Relaxed structures: amorphous Ti0.9Al0.1O1.42N0.35 on GaN

The learned potential PET-MAD made the insulator by melting and quenching. DFT then relaxed each cell, the stacks only partly.

A cell of the glass alone (Al4N14O55Ti35), relaxed in r2SCAN:
108
Lattice="11.124 -0.2259 -0.1804 -0.2259 11.0431 -0.0509 -0.1804 -0.0509 11.2636" pbc="T T T"
Ti 1.232 4.721 0.071
N 10.453 4.971 0.141
O 1.171 10.856 0.185
O 3.609 1.044 0.339
Al 3.174 2.856 0.545
N 9.316 1.432 0.556
N 3.023 4.936 0.623
Ti 0.2 1.197 0.721
N 1.237 2.791 0.733
O 7.987 3.809 0.839
O 6.401 1.758 0.956
Ti 7.773 10.697 0.96
O 3.579 9.511 1.184
O 10.522 7.403 1.303
O 9.291 9.793 1.261
O 6.429 9.496 1.401
O 4.56 6.787 1.55
Ti 4.838 1.247 1.766
Ti 4.877 8.599 1.933
Ti 8.55 2.524 2.057
O 4 2.759 2.154
O 1.215 4.953 2.234
Ti 2.92 5.838 2.415
Ti 10.012 8.637 2.503
O 8.134 0.643 2.646
O 0.289 1.193 2.596
O 2.132 7.47 2.563
Ti 0.692 3.244 2.716
O 10.024 3.216 2.763
O 2.401 10.882 3.312
N 5.333 0.598 3.491
O 7.404 2.847 3.58
Ti 2.189 8.942 3.587
O 4.372 8.875 3.698
N 0.323 9.513 3.708
O 8.792 8.144 3.764
Ti 7.045 0.954 4.106
Ti 0.702 0.318 4.223
O 1.664 2.864 4.175
O 3.207 5.212 4.163
Ti 3.772 0.59 4.577
O 6.46 5.107 5.018
O 10.336 0.467 5.084
Al 2.973 3.649 5.059
O 9.267 4.707 5.075
N 7.514 10.502 5.06
Ti 7.758 3.816 5.239
O 6.275 8.06 5.303
O 2.621 8.308 5.289
Ti 8.029 8.697 5.304
O 4.041 2.243 5.43
O 0.642 6.295 5.493
O 1.898 0.532 5.667
Ti 4.453 8.715 5.698
O 7.566 1.857 5.814
O 4.178 10.636 5.914
Ti 2.387 6.268 6.034
Ti 10.177 5.913 6.197
Ti 6.499 6.395 6.234
Ti 8.932 0.35 6.252
O 4.425 6.779 6.287
N 8.349 7.04 6.525
N 2.651 4.446 6.723
O 8.972 9.609 6.904
O 7.566 3.923 7.137
Al 1.368 0.885 7.3
Ti 4.416 1.321 7.271
O 0.162 2.142 7.438
O 10.717 7.369 7.44
O 10.543 4.757 7.513
N 2.35 7.138 7.747
O 4.886 8.839 7.655
Ti 7.036 2.304 7.771
O 5.036 2.984 7.776
N 5.942 0.538 7.972
O 8.573 1.164 7.992
Ti 9.044 8.183 8.047
O 2.821 1.564 8.135
O 6.09 6.144 8.062
O 0.558 10.509 8.051
Ti 4.202 7.039 8.248
Ti 3.258 3.835 8.367
Ti -0.058 3.495 8.532
Ti 1.047 7.77 8.873
O 7.375 8.437 9.001
Ti 5.782 10.037 8.992
N 3.742 5.407 9.18
O 1.49 3.822 9.517
O 9.672 3.075 9.551
O 7.217 2.597 9.694
Ti 6.744 6.704 9.651
N 10.285 8.437 9.659
O 1.908 9.176 9.841
Ti 0.196 10.218 9.786
O 10.521 0.524 9.915
O 8.663 6.219 9.885
Ti 8.779 1.179 9.991
O 4.405 10.232 10.018
O 5.031 7.387 10.091
O 0.85 6.533 10.294
O 7.323 10.827 10.301
Ti 8.794 4.412 10.597
O 4.351 3.272 10.67
N 6.264 5.168 10.754
Ti 4.413 5.653 10.937
Ti 10.29 6.823 10.852
Ti 6.145 3.232 11.027
Al 2.842 10.321 10.995

A cell of the glass alone (Al4N14O55Ti35), relaxed in r2SCAN:
108
Lattice="10.747 -0.2001 -0.1668 -0.2001 10.7027 0.0575 -0.1668 0.0575 11.3944" pbc="T T T"
O 1.093 8.247 0.047
N 7.864 10.037 0.107
O 9.757 2.443 0.191
Ti 2.33 4.168 0.246
Ti 7.819 7.996 0.401
Ti -0.061 6.787 0.499
O 3.795 7.811 0.534
O 5.239 0.913 0.625
O 0.612 4.985 0.578
O 6.476 3.6 0.751
O 10.377 0.001 0.908
O 6.926 6.263 0.854
Ti 8.204 3.06 1.11
Ti 2.359 8.288 1.507
N 9.297 6.815 1.561
O 8.087 1.395 1.805
O 2.933 4.821 1.871
N 2.395 10.121 1.923
Ti 4.322 0.326 2.083
N 7.479 8.703 2.127
Ti 8.509 10.304 2.08
O 0.984 7.054 2.22
Ti 0.99 0.36 2.49
O 1.033 2.226 2.493
Ti 7.824 5.93 2.508
O 8.701 4.154 2.562
O 3.688 1.569 3.197
O 3.107 7.552 3.202
Ti 10.195 7.584 3.191
N 10.181 9.496 3.161
Ti 2.533 5.643 3.42
N 5.173 10.115 3.479
O 6.79 4.829 3.922
O 5.751 7.385 3.919
N 8.47 7.053 3.968
Ti 7.286 8.477 3.971
O 7.967 10.457 3.997
O 9.686 2.033 4.222
Ti 0.782 2.651 4.269
Ti 8.079 3.445 4.298
O 1.11 4.685 4.258
Ti 4.118 8.631 4.29
O 3.917 5.327 4.481
N 1.036 0.75 4.561
O 7.012 2.078 4.581
Ti 9.961 0.125 4.79
Ti 6.333 0.327 4.809
Al 5.589 5.809 4.777
Ti 3.322 0.892 4.884
O 0.252 7.061 4.989
O 2.843 9.757 4.956
O 2.672 2.612 5.418
O 9.019 4.142 5.742
O 6.528 9.343 5.745
O 4.911 0.93 5.779
Ti 0.131 5.23 6.006
O 4.293 7.893 6.012
O 9.496 9.284 5.968
O 0.422 3.274 6.33
O 6.271 6.206 6.359
Ti -0.114 8.066 6.602
O 9.548 0.82 6.707
Ti 2.356 3.41 7.024
Ti 6.243 7.855 6.971
Ti 9.35 2.663 7.112
O 1.634 7.864 7.108
N 1.626 5.206 7.231
N 10.126 6.271 7.243
O 7.588 2.559 7.505
Ti 3.345 8.461 7.495
O 3.143 10.249 7.636
O 3.934 4.077 7.801
O 7.941 8.18 7.77
Ti 8.894 9.947 7.869
O 2.229 2.053 8.313
O 5.065 8.093 8.329
N 10.39 8.722 8.359
Ti 1.261 6.409 8.545
O 7.137 10.428 8.719
N 10.154 2.983 8.774
Al 6.6 2.325 8.859
Ti 8.993 6.973 8.868
Ti 3.453 0.404 9.149
O 2.829 7.502 9.133
O 5.098 1.454 9.349
N 9.94 0.234 9.432
O 7.596 6.106 9.413
Ti 0.813 1.743 9.491
Ti 4.128 4.544 9.517
O 5.993 3.791 9.679
O -0.231 6.1 9.889
N 1.78 0.123 9.991
O 2.365 5.166 10.036
O 4.246 9.807 10.082
Ti 0.11 9.616 10.176
O 5.03 5.994 10.253
Ti 4.407 7.811 10.286
Ti 6.187 10.377 10.262
O 7.258 1.694 10.446
Ti 10.098 3.922 10.428
O 9.223 7.938 10.613
O 6.164 8.422 10.655
Al 6.727 5.175 10.75
Ti 8.979 0.827 10.93
O 1.143 2.837 10.904
O 3.803 3.343 10.983
Al 5.403 2.478 11.13
O 8.447 4.505 11.063

A cell of the glass alone (Al4N14O55Ti35), relaxed in r2SCAN:
108
Lattice="10.8641 0.1065 -0.2763 0.1065 10.9731 -0.2951 -0.2763 -0.2951 11.1435" pbc="T T T"
Ti 8.293 8.247 -0.368
O 1.329 8.546 -0.222
Ti 3.612 5.378 -0.076
O 3.098 0.89 0.072
Ti 3.967 2.479 0.272
O 10.847 0.237 0.383
Ti 9.575 5.785 0.438
O 5.109 9.857 0.593
O 0.538 2.905 0.807
O 9.667 7.592 0.831
O 2.596 6.541 1.061
Al 3.722 10.835 1.093
O 6.584 1.138 1.209
Ti 8.126 2.508 1.432
O 7.208 8.371 1.378
Ti 6.935 10.261 1.422
N 8.892 4.235 1.523
N 3.715 4.132 1.618
Ti 1.843 8.258 1.689
O 2.937 9.559 1.966
O 8.72 10.641 1.986
Ti 10.784 3.513 2.094
O 0.131 5.478 2.245
Ti 10.647 0.089 2.308
O 4.103 1.256 2.357
O 9.657 1.98 2.354
O 0.238 9.077 2.426
N 6.613 3.282 2.575
Ti 2.186 5.391 2.634
N 6.175 5.907 2.905
O 8.601 6.529 2.903
Ti 10.483 7.379 2.887
Ti 4.863 4.485 3.064
Ti 7.09 7.507 3.097
O 6.361 10.669 3.094
Ti 7.698 4.82 3.182
N 1.295 0.869 3.281
Ti 5.85 1.723 3.313
N 1.636 7.19 3.337
Ti 2.681 2.155 3.468
N 1.52 3.683 3.514
O 3.52 5.549 3.888
Ti 8.409 10.838 3.87
O 8.287 8.964 4.041
N 4.605 2.868 4.187
O 10.102 0.153 4.299
O 7.46 1.581 4.525
O 10.263 7.182 4.585
O 6.46 7.64 4.944
O 7.804 4.679 5.001
Al 0.72 0.957 5.135
Ti 2.232 7.047 5.241
O 2.509 1.797 5.359
O 0.061 2.51 5.734
Ti 1.505 3.791 5.88
O 1.163 5.607 5.872
Ti 7.672 8.859 5.861
O 8.03 10.676 5.865
O 5.327 0.744 6.02
O 1.364 8.427 6.001
Ti 4.269 2.371 6.053
O 3.785 7.195 6.1
Ti 7.311 1.488 6.449
O 3.295 4.009 6.42
Al 5.46 7.375 6.401
Ti 10.287 6.785 6.468
O 6.22 3.101 6.671
O 0.712 0.325 6.839
O 8.97 8.057 6.755
O 8.871 2.207 6.948
Ti 7.562 4.73 6.863
O 5.962 9.081 6.912
Al 1.639 9.81 7.044
O 3.348 10.195 7.002
N 9.482 5.257 7.235
Ti 4.959 10.743 7.281
Ti 10.659 2.028 7.397
N 6.432 6.116 7.367
N 1.14 3.463 7.784
N 4.051 2.013 7.982
O 0.493 6.664 8.26
O 6.712 1.103 8.365
Ti 3.066 3.567 8.412
Ti 5.776 2.85 8.645
O 1.146 9.174 8.61
O 4.747 4.441 8.712
O 7.212 4.14 8.823
Ti -0.028 4.774 8.796
O 10.487 0.519 9.012
O 10.185 3.002 9.042
O 5.169 10.535 9.174
Ti 6.214 5.706 9.3
Ti 1.848 7.484 9.424
O 3.573 8.139 9.441
O 2.325 5.686 9.524
O 6.39 7.689 9.616
O 9.34 8.767 9.698
Ti 5.089 8.931 10.01
Ti -0.08 9.687 9.992
N 2.854 3.299 10.304
O 10.482 5.254 10.285
Ti 6.684 0.66 10.351
Ti 10.105 1.729 10.386
O 5.427 2.18 10.43
O 7.843 6.046 10.502
O 7.193 9.837 10.627
N 8.257 1.619 10.756
O 4.978 5.715 10.82

A cell of the glass alone (Al4N14O55Ti35), relaxed in r2SCAN:
108
Lattice="10.9865 0.0877 -0.1587 0.0877 10.9535 0.0016 -0.1587 0.0016 10.5518" pbc="T T T"
N 3.783 5.117 0.033
Ti 10.729 6.808 -0.014
O 9.624 2.561 0.15
O 8.757 6.93 0.197
O 3.595 0.855 0.296
Ti 0.787 10.01 0.44
O 6.782 1.527 0.492
O 6.445 6.347 0.573
Al 4.038 9.989 0.762
N 1.455 3.387 0.865
O 4.012 8.09 1.005
Ti 5.277 4.564 1.116
Ti 2.968 6.484 1.117
O 10.03 5.251 1.204
Ti 2.024 1.639 1.301
O 0.333 7.998 1.288
O 7.143 9.764 1.314
Ti 10.68 3.446 1.514
O 2.38 10.206 1.509
O 7.218 4.157 1.59
Ti 8.2 5.811 1.613
O 4.601 3.148 1.907
O 10.878 10.243 2.008
Ti 7.448 2.291 2.114
Ti 5.545 7.535 2.105
N 4.677 5.953 2.442
O 4.867 10.148 2.387
N 0.373 1.729 2.512
O 7.504 7.421 2.452
O 8.368 0.619 2.554
O 2.01 6.181 2.625
O 9.03 2.998 2.9
Ti 6.785 10.651 2.907
N 2.899 1.423 3.127
Ti 0.479 8.525 3.22
Ti 10.222 0.515 3.287
O 6.169 1.565 3.264
O 8.632 5.689 3.535
Ti 3.242 10.517 3.478
Ti 4.444 2.705 3.782
N 0.195 4.026 3.823
O 2.025 9.059 3.811
Ti 1.401 2.367 4.112
O 2.754 3.809 4.079
N 5.559 7.685 4.071
Ti 1.605 5.275 4.176
O 10.262 9.574 4.172
O 5.4 4.133 4.283
Ti 9.34 4.22 4.331
O 0.208 6.925 4.308
Ti 7.589 7.272 4.316
N 7.267 9.57 4.381
Ti 4.888 5.89 4.476
O 0.818 0.604 4.666
N 4.359 10.453 4.974
Al 5.597 9.154 5.162
N 9.319 0.829 5.269
O 3.284 6.254 5.273
O 7.941 3.335 5.439
O 6.772 5.994 5.398
Ti 8.882 9.84 5.422
O 8.976 7.76 5.5
O 4.157 2.092 5.604
Ti 10.6 6.814 5.883
O 0.937 2.628 6.074
N 9.631 5.068 6.189
O 1.125 5.339 6.173
O 6.634 0.869 6.311
Ti 4.756 0.668 6.393
Ti -0.012 0.985 6.411
Ti 8.132 1.841 6.506
Al 2.397 6.54 6.838
Ti 7.32 4.825 6.855
O 0.942 7.709 6.945
O 5.853 9.186 6.903
Ti -0.01 3.89 7.173
O 5.529 4.809 7.246
O 8.981 9.782 7.175
O 0.606 10.497 7.339
O 3.291 8.035 7.47
N 10.01 2.119 7.627
N 3.435 10.655 7.783
O 7.535 3.209 7.91
Ti 1.897 9.346 7.85
O 2.953 5.42 8.121
O 7.729 6.026 8.236
Ti 4.739 8.953 8.241
O 5.179 1.647 8.41
Al 9.288 9.126 8.726
O 0.346 4.459 8.809
Ti 4.637 5.362 8.756
O 5.289 7.135 8.879
O 2.581 2.702 8.96
O 10.232 7.681 8.992
O 7.893 0.88 9.052
Ti 3.514 1.155 9.058
Ti 6.565 2.43 9.287
O 7.598 8.896 9.291
Ti 9.763 1.332 9.405
Ti 7.151 7.08 9.552
O 1.704 9.222 9.632
O 5.727 3.996 9.797
Ti 1.938 4.272 9.81
O 9.943 10.331 9.816
N 5.135 9.988 9.866
Ti 6.867 10.479 10.221
O 0.652 0.841 10.464
O 1.35 6.094 10.494

A cell of the glass alone (Al4N14O55Ti35), relaxed in r2SCAN:
108
Lattice="11.057 0.0072 -0.3428 0.0072 11.4064 -0.1616 -0.3428 -0.1616 10.9923" pbc="T T T"
Ti 9.206 11.393 -0.302
O 5.817 3.451 -0.197
O 9.718 9.708 -0.247
O 7.004 8.826 -0.123
Ti 1.794 3.668 0.042
O 0.563 2.224 0.185
O 2.648 5.544 0.351
Ti 7.027 2.087 0.584
O 7.205 5.735 0.748
O 7.546 0.282 0.813
Ti 10.775 8.413 0.803
Ti 7.748 7.558 0.945
O 3.767 7.79 1.03
Ti 4.228 3.109 1.108
O 10.574 6.025 1.153
O 5.227 10.452 1.24
O 10.01 0.84 1.309
O 0.755 10.018 1.262
O 5.165 1.677 1.601
O 2.434 3.125 1.712
O 4.91 4.742 1.852
Ti 0.296 1.903 1.983
N 7.462 3.034 2.148
O 9.101 8.179 2.079
Ti 3.65 6.075 2.17
Al 6.843 4.793 2.257
O 10.712 3.44 2.416
O 6.636 8.107 2.386
Ti 4.842 8.788 2.37
Ti 10.354 5.195 2.683
Al 5.252 0.297 2.78
O 0.696 8.204 2.878
O 3.061 9.744 2.936
Ti 1.284 10.1 2.91
O 1.272 0.736 3.147
O 2.434 5.343 3.199
O 8.573 5.382 3.232
N 4.425 7.261 3.504
Ti 7.99 2.096 3.692
O 3.935 0.996 3.781
Ti 8.097 8.253 3.842
O 5.295 10.064 3.772
N 6.688 0.824 3.888
O 6.212 5.176 3.88
O 9.586 1.187 4.06
O 0.375 5.867 4.45
Ti 2.408 1.346 4.515
O 0.052 9.99 4.505
N 8.058 9.945 4.568
Ti 0.478 7.759 4.702
O 9.666 7.753 4.763
Ti 9.656 11.03 4.773
Ti 3.564 9.916 4.851
Ti 2.186 4.846 4.983
Ti 7.696 5.148 5.042
Ti 5.23 6.494 5.045
O 6.988 7.278 4.964
O 1.946 3.073 5.085
Ti 6.592 11.019 5.132
O 7.985 3.27 5.203
O 4.041 4.897 5.308
N 2.332 8.521 5.256
N 2.333 11.222 5.446
O 5.669 2.367 6.083
O 8.981 5.756 6.243
O 4.944 10.37 6.225
O 6.359 5.198 6.399
Ti 1.052 10.075 6.419
N 10.488 10.993 6.481
O 1.979 5.86 6.555
N 7.735 0.489 6.696
Ti 5.013 3.877 6.666
O 4.411 7.306 6.659
N 0.495 8.134 6.742
Ti 9.851 7.527 6.833
Ti 7.483 2.363 6.94
Ti 2.382 7.521 7.044
Ti 8.994 10.99 7.707
N 9.084 3.051 7.754
Al 9.212 4.893 7.775
O 9.058 8.972 7.779
O 2.36 9.701 7.754
Ti 3.955 10.615 7.82
O 3.747 3.557 7.902
N 10.334 6.355 8.217
O 3.679 0.919 8.277
O 6.279 3.222 8.35
Al 4.965 7.202 8.373
O 6.603 7.867 8.357
O 3.163 7.297 8.922
Ti 4.4 2.382 9.15
O 5.372 5.708 9.226
O 4.73 9.766 9.218
O 7.52 10.473 9.248
N 9.649 0.617 9.275
O 8.245 5.109 9.268
Ti 7.888 8.6 9.299
Ti 9.636 2.513 9.496
Ti 6.58 4.602 9.823
Ti 10.213 6.016 10.02
O 5.496 0.86 10.126
O -0.215 4.206 10.154
N 2.989 2.791 10.366
O 8.11 2.549 10.507
O 8.799 7.272 10.534
Ti 5.79 10.571 10.541
Ti 2.313 7.057 10.625
N 0.507 7.431 10.826

A cell of the glass alone (Al4N14O55Ti35), relaxed in r2SCAN:
108
Lattice="11.2117 -0.1313 -0.0122 -0.1313 10.4949 -0.1195 -0.0122 -0.1195 11.0968" pbc="T T T"
O 7.234 7.202 -0.089
O 0.987 4.014 0.04
Ti 10.244 4.353 -0.033
Ti 6.371 0.598 0.112
O 10.473 6.381 0.25
O 5.634 4.797 0.366
O 4.436 7.964 0.351
O 3.615 3.041 0.635
O 6.25 2.401 0.68
Ti 3.174 1.315 0.806
O 4.521 0.154 0.889
Ti 8.691 6.62 1.006
Ti 2.572 7.59 0.982
O 0.309 1.718 1.089
N 2.998 5.782 1.491
N 6.579 9.883 1.481
O 9.097 8.505 1.575
O 9.982 3.701 1.73
Al 4.942 9.021 1.758
Ti 6.364 4.02 1.921
N 1.056 8.142 1.985
N 7.633 5.41 2.213
O 2.438 0.895 2.445
Ti 10.605 1.99 2.481
O 9.845 6.331 2.592
O 9.079 0.849 2.741
Ti 10.626 8.063 2.661
N 3.372 8.693 2.732
Ti 7.921 9.696 2.656
O 5.648 7.617 2.776
Ti 1.844 9.734 2.982
Ti 3.367 5.09 3.143
O 7.206 2.877 3.214
O 2.555 3.518 3.231
O 5.262 4.881 3.218
Ti 9.19 4.756 3.396
O 11.075 9.796 3.432
Ti 6.57 6.436 3.687
O 7.898 7.995 3.941
N 0.518 1.971 4.176
O 9.566 3.06 4.247
O 4.471 1.765 4.256
Ti 8.119 1.761 4.269
Ti 2.657 2.009 4.264
N -0.059 5.155 4.352
O 2.66 6.273 4.367
N 7.266 -0.045 4.478
O 10.762 7.646 4.542
Ti 3.873 7.905 4.587
O 2.23 0.098 4.818
O 8.291 5.682 4.768
O 4.841 9.506 4.844
Ti 0.116 0.365 5.206
Al 9.118 7.236 5.24
Ti 0.158 3.539 5.302
Ti 0.729 6.459 5.304
N 5.56 7.026 5.394
Ti 6.599 8.878 5.401
Ti 5.414 0.832 5.529
O 9.577 0.645 5.624
O 2.642 8.343 5.818
O 2.195 2.975 5.894
O 7.146 1.971 5.966
O 8.389 8.475 6.344
O 5.899 4.214 6.54
Al 2.46 10.022 6.496
O 10.329 3.277 6.75
O 1.025 5.091 6.728
N 10.327 6.69 6.702
O 0.699 10.326 6.715
N 4.084 0.796 6.835
Ti 8.215 0.295 6.921
Ti 5.285 5.845 6.975
N 6.294 10.071 6.955
O 3.566 5.404 7.146
Ti 2.373 4.025 7.407
Ti 7.263 3.369 7.464
Ti 10.223 4.972 7.54
N 8.316 4.832 7.756
Ti 9.676 8.1 7.907
O 8.244 1.733 8.182
O 9.085 9.97 8.197
O 2.928 9.617 8.298
Ti 4.9 0.045 8.356
O 1.446 2.983 8.627
N 5.9 6.538 8.696
O 8.78 7.094 8.971
O 0.127 8.279 9.033
O 6.53 3.776 9.129
O 10.925 5.142 9.204
Ti 7.5 5.591 9.315
Ti 1.418 9.75 9.435
Ti 9.321 0.95 9.523
O 3.682 4.165 9.539
O 11.181 0.404 9.637
O 5.207 1.399 9.578
O 5.837 9.489 9.689
O 10.099 2.662 10.038
Al 0.271 6.779 9.968
Ti 0.786 2.181 10.124
Ti 5.762 7.737 10.168
O 2.282 1.007 10.288
Ti 5.174 3.3 10.361
O 1.939 6.407 10.438
O 8.185 0.548 10.787
O 8.502 4.87 10.829
O 1.959 9.001 10.878
Ti 2.615 4.7 10.997
